Relaxed structures: Bi3Pt on amorphous HfO2

The learned potential PET-MAD made the oxide and the electrode by melting and quenching. DFT then relaxed the atoms toward forces of 0.1 eV/Å.

A periodic stack of oxide and electrode (Bi30Hf42O84Pt10), relaxed in r2SCAN:
166
Lattice="10.5 0 0 0 10.5 0 0 0 27.3648" pbc="T T T"
O 6.86 4.483 0.023
O 7.533 0.53 0.084
O 4.31 3.35 0.098
O 10.263 10.283 0.182
Hf 3.388 1.503 0.281
O 2.16 5.454 0.431
O 9.061 3.036 0.588
Hf 6.396 6.601 0.649
Hf 7.1 2.449 0.689
Hf 5.959 9.925 0.666
O 4.813 8.211 0.918
O 1.961 8.055 0.965
O 4.587 5.808 1.119
O 7.461 8.416 1.109
O 10.309 5.086 1.284
O 5.314 1.335 1.424
O 10.038 7.85 1.388
O 2.732 0.095 1.632
Hf 0.537 3.213 1.658
Hf 0.715 9.612 1.796
O 7.882 5.848 1.884
O 2.603 2.675 1.955
Hf 4.186 4.097 2.124
Hf 1.038 6.481 2.1
O 6.156 3.642 2.259
O 0.435 1.266 2.389
O 7.755 1.797 2.62
O 5.985 9.876 2.724
Hf 8.461 7.756 2.866
O 9.367 9.727 2.876
O 1.442 4.626 3.166
O 2.851 7.108 3.215
Hf 4.521 8.473 3.191
O 6.125 7.352 3.393
Hf 2.569 1.108 3.469
Hf 7.764 4.192 3.457
Hf 6.003 1.279 3.562
O 9.632 3.263 3.658
O 10.154 6.85 3.705
Hf 9.337 1.016 3.769
O 4.235 2.417 3.785
O 1.526 9.737 3.813
O 4.276 4.972 3.885
O 4.17 10.409 4.279
O 7.86 5.783 4.59
O 7.508 0.57 4.838
O 1.403 1.969 4.811
O 6.574 3.243 4.771
O 8.159 8.285 4.818
Hf 0.898 3.861 4.949
Hf 3.182 6.308 5.086
O 4.351 7.972 5.221
O 9.953 0.186 5.523
Hf 4.695 3.61 5.488
Hf 6.385 7.07 5.576
O 1.46 7.236 5.689
Hf 1.062 9.236 5.732
O 2.666 4.376 5.797
Hf 9.505 6.653 5.779
O 10.202 4.849 6.143
O 5.078 5.582 6.155
Hf 8.25 9.715 6.229
O 4.733 1.684 6.295
Hf 4.489 10.227 6.31
O 6.236 9.132 6.412
O 9.91 8.491 6.726
O 2.598 9.882 6.743
O 7.819 6.779 6.926
Bi 7.246 1.529 8.393
Bi 0.395 3.721 9.169
Bi 2.37 6.923 9.282
Bi 6.821 4.699 9.429
Bi 7.672 8.481 9.417
Bi 10.207 0.578 9.653
Bi 5.106 10.262 9.841
Pt 8.62 2.931 10.425
Bi 4.213 3.218 10.527
Pt 7.67 0.282 10.939
Pt 2.072 4.84 11.039
Bi 10.382 7.131 11.049
Pt 0.856 2.347 11.6
Bi 6.499 7.011 11.863
Bi 2.518 0.059 12.144
Pt 6.558 4.18 12.137
Bi 3.304 7.252 12.079
Bi 9.383 4.273 12.675
Bi 9.669 0.55 12.851
Bi 6.109 1.536 12.857
Pt 0.934 8.455 13.3
Bi 2.677 3.253 13.43
Bi 8.802 7.99 14.116
Pt 3.943 0.781 14.371
Bi 1.089 5.951 14.591
Pt 7.358 3.092 14.725
Bi 5.965 5.523 14.652
Bi 5.497 9.098 15.126
Pt 8.805 5.515 15.367
Bi 1.859 9.757 15.557
Bi 9.163 1.374 16.008
Bi 5.147 2.228 16.384
Pt 8.007 9.34 16.382
Bi 3.399 5.428 16.677
Bi 7.458 6.9 17.426
Bi 7.745 3.67 17.49
Bi 3.844 8.283 17.513
Bi 0.031 5.865 17.581
Bi 10.352 8.941 17.777
Bi 7.041 0.528 18.263
O 7.741 4.292 20.534
O 0.299 5.814 20.539
O 3.231 0.638 20.561
O 8.047 7.6 20.889
Hf 8.845 5.857 21.121
O 6.019 9.758 21.248
Hf 1.868 1.763 21.382
O 2.306 3.685 21.425
O 10.486 1.434 21.632
O 5.14 2.533 21.941
Hf 4.635 0.399 21.951
Hf 1.444 5.532 22.142
Hf 6.857 3.685 22.2
Hf 7.41 8.803 22.323
O 9.478 9.44 22.419
O 3.519 5.64 22.644
O 7.496 5.522 22.745
O 10.005 5.651 22.88
O 8.411 2.795 23.008
O 3.579 9.306 22.975
O 2.838 1.561 23.095
Hf 3.685 3.591 23.128
O 1.615 7.374 23.139
Hf 9.434 0.842 23.196
O 7.473 0.24 23.286
O 5.786 7.623 23.423
Hf 3.715 7.387 23.747
O 1.445 4.271 23.849
O 5.558 4.263 23.837
Hf 10.497 8.389 23.875
O 5.11 0.609 24.04
O 8.425 7.828 23.979
Hf 9.665 4.106 24.135
O 0.792 10.263 24.246
O 10.279 2.24 24.612
Hf 7.104 6.503 24.572
Hf 3.411 10.357 24.757
O 3.546 3.326 25.138
Hf 6.791 0.45 25.237
O 8.054 4.7 25.17
O 8.952 0.06 25.32
O 2.977 6.076 25.412
O 3.499 8.487 25.513
O 10.339 8.11 25.79
Hf 5.441 4.045 25.86
Hf 1.942 4.43 25.935
O 10.453 4.822 25.907
Hf 0.317 0.911 25.978
O 6.57 2.373 25.959
O 5.569 6.201 26.023
O 6.78 9.1 26.054
O 2.264 0.592 26.219
O 4.726 0.294 26.534
O 8.064 6.826 26.606
Hf 8.81 8.877 26.797
O 1.272 2.673 27.126
Hf 8.886 5.022 27.205
Hf 3.331 7.094 27.21

A periodic stack of oxide and electrode (Bi30Hf42O84Pt10), relaxed in r2SCAN:
166
Lattice="10.5 0 0 0 10.5 0 0 0 27.0752" pbc="T T T"
O 5.268 3.601 -0.001
O 2.639 7.844 0.378
Hf 4.637 5.606 0.497
Hf 0.863 0.877 0.571
O 9.024 0.731 0.728
Hf 7.695 3.748 0.736
O 9 7.409 0.817
O 7.093 9.197 0.789
O 6.723 5.491 0.943
O 0.341 9.365 0.921
Hf 3.624 2.701 1.087
O 5.038 0.937 1.224
Hf 0.758 7.417 1.391
O 1.601 3.171 1.53
O 5.041 7.353 1.537
Hf 3.822 9.178 1.635
O 2.402 0.074 1.787
Hf 7.081 7.403 1.754
O 9.351 3.479 2.028
O 7.015 2.422 2.134
O 4.02 4.555 2.083
O 0.3 1.107 2.578
Hf 8.825 1.48 2.632
O 0.454 5.852 2.691
O 2.34 8.16 2.949
O 3.938 2.266 3.094
Hf 5.712 1.211 3.194
O 10.238 8.335 3.155
O 7.512 0.161 3.312
Hf 0.525 3.832 3.417
O 4.636 9.844 3.428
O 6.974 8.144 3.531
Hf 0.962 9.955 3.518
O 7.674 5.729 3.708
Hf 4.099 4.058 4.112
O 2.268 4.835 4.23
O 9.045 2.41 4.448
Hf 9.77 6.747 4.352
O 6.016 3.112 4.545
O 4.667 5.982 4.465
Hf 2.609 6.861 4.503
O 1.321 2.509 4.685
O 9.84 10.427 4.778
O 9.843 4.748 4.869
Hf 7.877 4.08 4.997
O 2.316 10.439 4.988
Hf 6.439 6.804 5.088
Hf 7.764 9.545 5.067
O 5.956 0.626 5.218
O 0.892 7.063 5.386
O 8.487 7.711 5.539
Hf 4.326 9.684 5.488
O 3.462 7.973 5.839
O 6.048 8.627 5.921
O 3.857 3.097 5.99
Hf 2.276 1.642 6.117
Hf 9.396 1.396 6.211
O 6.978 5.312 6.254
Hf 5.63 2.138 6.456
O 7.672 2.663 6.612
O 8.176 0.004 6.771
O 4.076 0.693 6.87
O 0.63 1.491 7.199
Bi 1.25 6.095 8.39
Bi 8.806 5.192 9.018
Bi 0.891 9.196 8.99
Bi 8.437 8.426 9.252
Bi 2.747 2.78 9.761
Bi 5.889 2.792 9.756
Bi 4.941 5.754 9.972
Pt 10.383 7.005 10.629
Pt 2.266 5.306 10.805
Bi 5.743 9.532 11.543
Bi 1.807 0.329 11.607
Bi 10.276 4.3 11.625
Pt 4.315 1.638 11.798
Pt 8.411 8.669 11.99
Bi 9.231 0.703 12.134
Bi 1.804 7.721 12.297
Bi 7.014 6.289 12.352
Bi 3.677 4.339 12.924
Bi 6.576 2.426 13.142
Pt 9.739 6.52 13.451
Bi 4.746 7.78 14.047
Pt 5.077 0.167 14.073
Pt 5.838 4.966 14.532
Bi 2.864 1.693 14.623
Bi 9.056 8.861 14.849
Bi 10.084 1.726 15.02
Bi 1.513 5.907 14.952
Bi 8.584 5.008 15.457
Pt 6.451 9.075 15.886
Bi 7.069 1.244 16.035
Pt 1.426 10.307 16.156
Bi 4.526 3.622 16.685
Bi 4.103 10.436 16.899
Bi 5.863 6.622 16.966
Bi 2.291 7.7 17.314
Bi 1.389 4.052 17.371
Pt 10.297 8.668 17.67
Bi 10.445 0.905 18.163
Bi 8.997 6.35 18.244
Bi 7.701 9.344 18.319
O 1.069 0.291 20.044
O 3.46 5.241 20.259
O 4.036 1.635 20.378
Hf 1.598 4.997 20.622
O 0.426 6.683 20.637
Hf 0.691 8.81 20.583
O 9.256 9.308 20.729
O 1.344 3.02 21.057
O 5.052 7.563 21.113
O 6.058 3.673 21.238
Hf 5.142 5.567 21.235
Hf 2.385 1.194 21.304
O 7.785 1.547 21.471
O 2.517 9.419 21.523
Hf 5.67 1.64 21.619
O 6.109 10.109 21.659
O 9.582 4.5 21.786
O 7.254 5.817 22.058
Hf 8.172 10.091 22.129
Hf 9.26 6.677 22.165
Hf 4.45 9.094 22.155
Hf 7.73 3.744 22.528
O 1.839 5.042 22.613
O 0.164 8.269 22.558
O 4.012 0.775 22.774
O 7.801 8.11 22.901
Hf 0.495 3.478 23.042
O 4.57 5.673 23.081
O 1.566 1.7 23.276
O 6.439 2.246 23.422
O 9.524 0.102 23.543
O 9.203 2.845 23.807
O 9.513 5.968 23.928
Hf 6.406 6.79 23.907
O 4.933 8.353 23.936
O 6.844 4.658 24.277
Hf 0.508 9.279 24.252
O 3.842 3.306 24.421
Hf 2.919 5.26 24.45
Hf 3.119 1.339 24.642
O 2.122 7.115 24.587
O 2.473 9.818 24.731
O 1.181 4.137 24.849
Hf 5.76 3.139 25.065
Hf 9.087 1.459 25.29
O 5.024 1.152 25.357
O 9.934 8.218 25.483
O 4.539 6.333 25.611
O 7.328 7.086 25.599
Hf 3.49 8.172 25.556
O 7.801 10.336 25.589
O 0.065 0.092 25.825
Hf 9.164 6.343 25.842
O 7.373 2.339 26.258
O 10.457 2.396 26.491
O 2.581 1.659 26.624
O 9.095 4.511 26.606
Hf 6.134 0.205 26.725
O 2.885 4.654 26.734
O 4.628 9.378 26.777
Hf 0.852 4.154 26.884
O 0.522 6.141 26.919
Hf 9.002 9.327 26.999

A periodic stack of oxide and electrode (Bi30Hf42O84Pt10), relaxed in r2SCAN:
166
Lattice="10.5 0 0 0 10.5 0 0 0 27.0296" pbc="T T T"
Hf 3.402 9.735 0.006
Hf 8.553 9.805 0.212
Hf 5.755 7.182 0.361
O 10.057 8.381 0.494
O 1.995 0.65 0.755
O 1.621 5.557 0.911
O 4.905 3.596 1.03
O 7.126 1.086 1.081
O 7.016 8.852 1.097
O 4.532 0.756 1.183
O 2.107 8.356 1.162
O 7.122 5.972 1.396
O 4.105 6.128 1.415
O 4.538 8.723 1.453
O 10.48 2.632 1.603
O 9.633 5.246 1.553
O 9.586 10.44 1.876
O 2.614 3.247 2.006
Hf 8.617 1.806 2.401
Hf 0.826 4.381 2.4
Hf 5.9 10.163 2.419
Hf 0.252 8.809 2.534
Hf 2.85 1.236 2.643
O 7.718 3.571 2.773
Hf 4.244 4.377 2.786
Hf 3.601 7.642 2.903
Hf 8.259 5.51 3.102
O 9.303 7.427 3.205
O 1.739 10.168 3.231
O 1.543 7.202 3.298
O 7.418 0.456 3.582
O 4.38 0.485 3.673
O 4.811 6.088 3.735
O 5.389 8.717 3.801
O 2.335 4.799 3.9
O 9.988 4.526 4.049
O 9.578 1.723 4.147
O 1.998 2.015 4.44
O 4.748 3.3 4.379
O 10.227 9.405 4.532
O 7.504 6.397 4.824
O 3.269 7.92 4.945
Hf 1.152 0.274 5.195
Hf 1.886 6.491 5.189
Hf 9.078 7.768 5.219
Hf 8.159 0.549 5.471
Hf 4.633 9.667 5.517
Hf 9.855 3.097 5.617
Hf 2.824 3.544 5.718
Hf 5.4 6.354 5.679
O 6.096 0.674 5.956
O 0.188 6.982 6.026
O 7.94 2.595 6.103
Hf 5.825 2.831 6.051
O 3.435 5.491 6.129
O 2.784 10.255 6.098
O 8.151 9.221 6.154
O 10.238 1.164 6.373
O 1.018 3.881 6.398
O 6.075 4.726 6.539
O 5.386 8.117 6.556
O 4.079 2.642 6.915
Bi 7.494 7.808 8.718
Bi 9.186 5.242 8.778
Bi 8.829 0.13 9.271
Bi 1.182 9.357 9.487
Bi 5.294 0.285 9.847
Bi 2.344 1.472 10.005
Bi 6.555 3.793 10.686
Bi 5.152 7.506 10.923
Pt 7.879 6.28 11.032
Pt 7.611 1.383 11.331
Bi 0.268 5.347 11.311
Bi 3.625 4.313 11.627
Bi 8.713 8.767 12.005
Bi 10.082 2.304 12.174
Pt 1.224 10.497 12.165
Bi 1.92 7.903 12.325
Pt 5.996 9.889 12.317
Pt 5.875 5.463 12.871
Bi 3.763 0.961 13.095
Bi 8.461 5.283 13.853
Bi 7.119 1.486 14.124
Bi 5.366 7.93 14.142
Pt 7.712 9.34 14.574
Bi 10.434 0.068 14.713
Bi 1.549 4.132 14.767
Pt 9.44 2.852 14.942
Bi 5.142 4.561 15.339
Bi 1.692 7.251 15.468
Bi 3.099 0.02 16.03
Pt 5.217 1.879 16.047
Bi 8.961 7.428 16.024
Pt 7.646 4.719 16.533
Pt 4.15 8.066 16.654
Bi 6.351 9.914 17.014
Bi 2.902 2.965 17.314
Bi 10.205 4.204 17.415
Bi 9.399 1.348 17.453
Bi 6.324 6.638 17.939
Bi 6.706 2.764 18.15
Bi 3.298 5.952 18.161
O 1.889 1.153 19.699
O 0.495 8.285 20.071
Hf 1.282 9.977 20.658
O 5.26 1.079 20.785
O 4.039 3.593 20.833
O 7.115 8.94 20.914
O 3.335 9.858 20.906
Hf 3.335 1.633 20.954
O 8.951 6.194 21.061
O 10.014 0.421 21.174
O 10.279 3.478 21.174
O 7.73 2.519 21.345
O 6.52 4.9 21.265
O 5.034 7.367 21.303
Hf 3.942 5.597 21.392
O 2.07 6.095 21.561
Hf 0.317 7.081 21.644
Hf 5.183 9.552 21.573
Hf 7.033 6.957 21.698
Hf 8.572 4.298 21.839
Hf 5.865 2.899 21.871
Hf 8.405 10.118 22.063
O 1.854 0.893 22.373
Hf 0.085 2.079 22.463
O 1.236 8.765 22.562
O 9.083 8.342 22.699
O 6.564 0.08 22.849
O 4.168 2.063 22.93
O 4.661 5.101 23.191
O 7.651 5.694 23.397
O 9.102 0.977 23.519
O 10.33 6.167 23.502
O 6.622 7.952 23.518
O 4.25 9.505 23.46
O 1.52 3.327 23.552
O 9.412 3.511 23.589
O 6.722 3.19 23.728
Hf 2.292 9.776 23.839
Hf 8.576 7.232 24.402
Hf 3.066 2.306 24.538
Hf 6.104 9.639 24.631
Hf 0.506 4.681 24.689
Hf 5.965 4.899 24.654
Hf 8.311 2.269 24.935
O 1.547 0.899 24.98
O 8.054 8.987 25.401
O 6.774 0.942 25.497
O 4.502 3.433 25.509
O 2.022 5.832 25.489
O 2.118 8.748 25.606
O 4.094 0.8 25.708
O 9.819 6.261 25.932
O 7.215 6.351 25.861
O 9.785 3.587 26.039
O 4.779 5.921 26.048
O 5.046 8.721 26.093
O 1.969 3.28 26.175
O 9.396 1.015 26.318
O 7.149 3.592 26.264
Hf 0.674 1.829 26.829
Hf 1.119 7.24 26.776
Hf 5.559 2.005 26.86
Hf 3.326 4.778 26.855
Hf 8.44 5.081 26.992
